Relaxed structures from a DFT study of Ti(N(CH3)2)2(NH3) adsorbed on N/Ti-terminated TiN(100)

They can include metastable forms and reference structures, such as a clean host or a free molecule. Learned potentials proposed many of the starting structures, and made any amorphous part.

A slab (C4H15N51Ti49), relaxed in rev-vdW-DF2 with the first 48 atoms held:
119
Lattice="10.7848 0 0 -4.148 9.9552 0 0 0 25" pbc="T T F"
N 0.01 0 6
Ti 2.084 0.415 6
N 4.158 0.83 6
Ti 6.232 1.244 6
N 8.306 1.659 6
Ti -0.405 2.074 6
N 1.669 2.489 6
Ti 3.743 2.904 6
N 5.817 3.318 6
Ti 7.891 3.733 6
N -0.82 4.148 6
Ti 1.254 4.563 6
N 3.328 4.978 6
Ti 5.402 5.392 6
N 7.476 5.807 6
Ti -1.234 6.222 6
N 0.84 6.637 6
Ti 2.914 7.052 6
N 4.988 7.466 6
Ti 7.062 7.881 6
N -1.649 8.296 6
Ti 0.425 8.711 6
N 2.499 9.126 6
Ti 4.573 9.54 6
Ti 0.01 0 8.115
N 2.084 0.415 8.115
Ti 4.158 0.83 8.115
N 6.232 1.244 8.115
Ti 8.306 1.659 8.115
N -0.405 2.074 8.115
Ti 1.669 2.489 8.115
N 3.743 2.904 8.115
Ti 5.817 3.318 8.115
N 7.891 3.733 8.115
Ti -0.82 4.148 8.115
N 1.254 4.563 8.115
Ti 3.328 4.978 8.115
N 5.402 5.392 8.115
Ti 7.476 5.807 8.115
N -1.234 6.222 8.115
Ti 0.84 6.637 8.115
N 2.914 7.052 8.115
Ti 4.988 7.466 8.115
N 7.062 7.881 8.115
Ti -1.649 8.296 8.115
N 0.425 8.711 8.115
Ti 2.499 9.126 8.115
N 4.573 9.54 8.115
N 0.011 -0.001 10.239
Ti 2.105 0.436 10.234
N 4.158 0.834 10.247
Ti 6.202 1.25 10.227
N 8.302 1.656 10.236
Ti -0.396 2.078 10.213
N 1.671 2.489 10.243
Ti 7.885 3.731 10.216
N -0.817 4.151 10.238
Ti 1.283 4.546 10.236
N 3.327 4.973 10.248
Ti 5.38 5.381 10.225
N 7.476 5.808 10.237
Ti -1.227 6.221 10.212
N 0.841 6.638 10.24
Ti 2.916 7.025 10.229
N 4.987 7.466 10.238
Ti 7.063 7.881 10.212
N -1.648 8.299 10.237
Ti 0.423 8.739 10.23
N 2.498 9.122 10.241
Ti 4.567 9.54 10.21
Ti 3.737 2.902 10.332
N 5.812 3.318 10.252
Ti 8.313 1.646 12.223
Ti -0.84 4.16 12.227
Ti 7.484 5.825 12.224
Ti 0.827 6.64 12.225
Ti 5 7.476 12.229
Ti -1.659 8.291 12.227
Ti 2.516 9.117 12.227
Ti 6.633 9.934 12.227
Ti 1.567 2.467 12.303
Ti 5.897 3.338 12.269
N 2.064 0.393 12.365
Ti 4.188 0.776 12.368
N 6.253 1.241 12.359
N -0.426 2.068 12.399
N 3.733 2.902 12.409
N 7.895 3.737 12.396
N 1.229 4.574 12.364
Ti 3.335 5.04 12.368
N 5.423 5.406 12.359
N -1.235 6.223 12.386
N 2.916 7.069 12.385
N 7.062 7.882 12.39
N 0.431 8.694 12.383
N 4.573 9.54 12.385
Ti 3.427 2.841 14.317
N 4.167 0.888 14.642
N 3.359 4.927 14.643
H 1.249 5.06 14.806
H -1.878 9.913 14.806
H 6.163 1.541 14.924
H 5.453 5.09 14.925
H 2.112 6.616 14.999
H -0.486 8.806 14.994
H 4.562 6.632 15.099
H 1.784 9.731 15.103
C 2.156 5.527 15.221
C -0.861 9.827 15.219
C 5.471 0.773 15.294
C 4.519 5.536 15.294
H 1.763 1.654 16.231
N 2.166 2.593 16.183
H 1.389 3.258 16.181
H 2.139 5.436 16.33
H -0.909 9.903 16.328
H 5.383 0.876 16.397
H 4.476 5.411 16.397
H 2.7 2.744 17.052

A slab (C4H15N51Ti49), relaxed in rev-vdW-DF2 with the first 48 atoms held:
119
Lattice="10.7848 0 0 -4.148 9.9552 0 0 0 25" pbc="T T F"
N 0.01 0 6
Ti 2.084 0.415 6
N 4.158 0.83 6
Ti 6.232 1.244 6
N 8.306 1.659 6
Ti -0.405 2.074 6
N 1.669 2.489 6
Ti 3.743 2.904 6
N 5.817 3.318 6
Ti 7.891 3.733 6
N -0.82 4.148 6
Ti 1.254 4.563 6
N 3.328 4.978 6
Ti 5.402 5.392 6
N 7.476 5.807 6
Ti -1.234 6.222 6
N 0.84 6.637 6
Ti 2.914 7.052 6
N 4.988 7.466 6
Ti 7.062 7.881 6
N -1.649 8.296 6
Ti 0.425 8.711 6
N 2.499 9.126 6
Ti 4.573 9.54 6
Ti 0.01 0 8.115
N 2.084 0.415 8.115
Ti 4.158 0.83 8.115
N 6.232 1.244 8.115
Ti 8.306 1.659 8.115
N -0.405 2.074 8.115
Ti 1.669 2.489 8.115
N 3.743 2.904 8.115
Ti 5.817 3.318 8.115
N 7.891 3.733 8.115
Ti -0.82 4.148 8.115
N 1.254 4.563 8.115
Ti 3.328 4.978 8.115
N 5.402 5.392 8.115
Ti 7.476 5.807 8.115
N -1.234 6.222 8.115
Ti 0.84 6.637 8.115
N 2.914 7.052 8.115
Ti 4.988 7.466 8.115
N 7.062 7.881 8.115
Ti -1.649 8.296 8.115
N 0.425 8.711 8.115
Ti 2.499 9.126 8.115
N 4.573 9.54 8.115
Ti 2.09 0.417 10.216
N 8.305 1.659 10.243
Ti -0.413 2.07 10.213
N 1.673 2.492 10.236
Ti 3.773 2.898 10.227
N 5.817 3.314 10.247
Ti 7.87 3.711 10.235
N -0.821 4.149 10.239
Ti 1.26 4.563 10.21
N 3.329 4.981 10.241
Ti 5.405 5.364 10.23
N 7.476 5.805 10.237
Ti -1.235 6.222 10.212
N 0.84 6.637 10.238
Ti 2.911 7.078 10.229
N 4.986 7.465 10.24
Ti 7.054 7.883 10.211
N -1.648 8.295 10.237
Ti 0.447 8.722 10.225
N 2.5 9.13 10.248
Ti 4.544 9.557 10.236
N -4.141 9.953 10.238
N 4.163 0.83 10.252
Ti 6.238 1.246 10.332
Ti 1.663 2.502 12.223
Ti -0.806 4.169 12.227
Ti 3.311 4.987 12.227
Ti 7.486 5.812 12.227
Ti 0.827 6.628 12.229
Ti 5.001 7.463 12.225
Ti -1.657 8.278 12.224
Ti -4.118 9.943 12.227
Ti 4.078 0.81 12.268
Ti 8.409 1.681 12.303
N 2.08 0.411 12.396
N 6.242 1.246 12.41
N -0.384 2.08 12.399
N 3.722 2.907 12.36
Ti 5.787 3.372 12.369
N 7.911 3.755 12.365
N 1.254 4.564 12.385
N 5.396 5.41 12.383
N -1.235 6.222 12.39
N 2.911 7.034 12.385
N 7.062 7.88 12.386
N 0.404 8.698 12.36
Ti 2.493 9.064 12.368
N 4.598 9.53 12.364
Ti 6.552 1.307 14.318
N 5.811 3.259 14.643
N 2.468 9.177 14.644
H 7.705 4.197 14.803
H 4.578 9.043 14.808
H 3.816 2.6 14.925
H 0.374 9.018 14.927
H 6.308 5.297 15.002
H 3.715 7.487 14.995
H 4.043 4.366 15.106
H 1.262 7.473 15.097
C 6.689 4.276 15.221
C 3.67 8.574 15.22
C 4.507 3.37 15.296
C 1.307 8.57 15.294
H 8.542 0.846 16.236
N 7.821 1.569 16.177
H 8.299 2.474 16.154
H 6.743 4.196 16.329
H 3.686 8.661 16.329
H 4.596 3.266 16.399
H 1.351 8.692 16.397
H 7.273 1.531 17.049

A slab (C4H15N51Ti49), relaxed in rev-vdW-DF2 with the first 48 atoms held:
119
Lattice="10.7848 0 0 -4.148 9.9552 0 0 0 25" pbc="T T F"
N 0.01 0 6
Ti 2.084 0.415 6
N 4.158 0.83 6
Ti 6.232 1.244 6
N 8.306 1.659 6
Ti -0.405 2.074 6
N 1.669 2.489 6
Ti 3.743 2.904 6
N 5.817 3.318 6
Ti 7.891 3.733 6
N -0.82 4.148 6
Ti 1.254 4.563 6
N 3.328 4.978 6
Ti 5.402 5.392 6
N 7.476 5.807 6
Ti -1.234 6.222 6
N 0.84 6.637 6
Ti 2.914 7.052 6
N 4.988 7.466 6
Ti 7.062 7.881 6
N -1.649 8.296 6
Ti 0.425 8.711 6
N 2.499 9.126 6
Ti 4.573 9.54 6
Ti 0.01 0 8.115
N 2.084 0.415 8.115
Ti 4.158 0.83 8.115
N 6.232 1.244 8.115
Ti 8.306 1.659 8.115
N -0.405 2.074 8.115
Ti 1.669 2.489 8.115
N 3.743 2.904 8.115
Ti 5.817 3.318 8.115
N 7.891 3.733 8.115
Ti -0.82 4.148 8.115
N 1.254 4.563 8.115
Ti 3.328 4.978 8.115
N 5.402 5.392 8.115
Ti 7.476 5.807 8.115
N -1.234 6.222 8.115
Ti 0.84 6.637 8.115
N 2.914 7.052 8.115
Ti 4.988 7.466 8.115
N 7.062 7.881 8.115
Ti -1.649 8.296 8.115
N 0.425 8.711 8.115
Ti 2.499 9.126 8.115
N 4.573 9.54 8.115
Ti 2.058 0.407 10.229
N 4.155 0.827 10.241
Ti 6.249 1.219 10.227
Ti -0.406 2.049 10.225
N 1.669 2.489 10.238
Ti 3.745 2.898 10.21
N 5.816 3.314 10.236
Ti 7.892 3.727 10.216
N -0.818 4.148 10.237
Ti 1.254 4.564 10.212
N 3.327 4.979 10.239
Ti 5.403 5.402 10.213
N 7.478 5.811 10.238
Ti -1.238 6.228 10.212
N 0.842 6.638 10.237
Ti 2.925 7.079 10.235
N 4.987 7.468 10.243
Ti 7.035 7.901 10.236
N -1.649 8.298 10.24
Ti 0.451 8.719 10.23
N 2.503 9.127 10.247
N -4.142 9.952 10.248
N 8.307 1.654 10.252
Ti 4.574 9.534 10.332
Ti 4.143 0.842 12.227
Ti 1.673 2.503 12.229
Ti 5.803 3.32 12.223
Ti -0.806 4.162 12.224
Ti 3.314 4.957 12.227
Ti 7.495 5.793 12.227
Ti 0.838 6.626 12.227
Ti -1.641 8.285 12.225
Ti 8.293 1.74 12.269
Ti 5.007 7.363 12.303
Ti 0.065 0.029 12.368
N 2.099 0.424 12.385
N 6.221 1.262 12.359
N -0.4 2.098 12.36
N 3.742 2.904 12.385
N 7.893 3.738 12.396
N 1.254 4.564 12.39
N 5.405 5.37 12.399
N -1.233 6.222 12.386
N 2.901 7.025 12.365
N 7.082 7.862 12.364
N 0.407 8.71 12.383
Ti 2.438 9.133 12.369
N 4.575 9.531 12.41
Ti 4.638 9.222 14.318
N 10.736 0.007 14.644
N 2.55 9.155 14.642
H 2.415 7.046 14.804
H -3.265 8.066 14.807
H 6.537 1.294 14.924
H -0.703 2.003 14.926
H 0.861 7.91 15
H -2.158 9.459 14.995
H 4.995 0.404 15.103
H 1.064 1.774 15.097
C 1.949 7.953 15.22
C -3.179 9.083 15.22
C 6.092 0.36 15.294
C 0.068 1.312 15.294
H 4.225 7.169 16.165
H 5.826 7.556 16.23
N 4.884 7.952 16.179
H 2.043 7.935 16.329
H -3.254 9.035 16.329
H 6.22 0.318 16.397
H -0.029 1.225 16.397
H 4.722 8.477 17.05
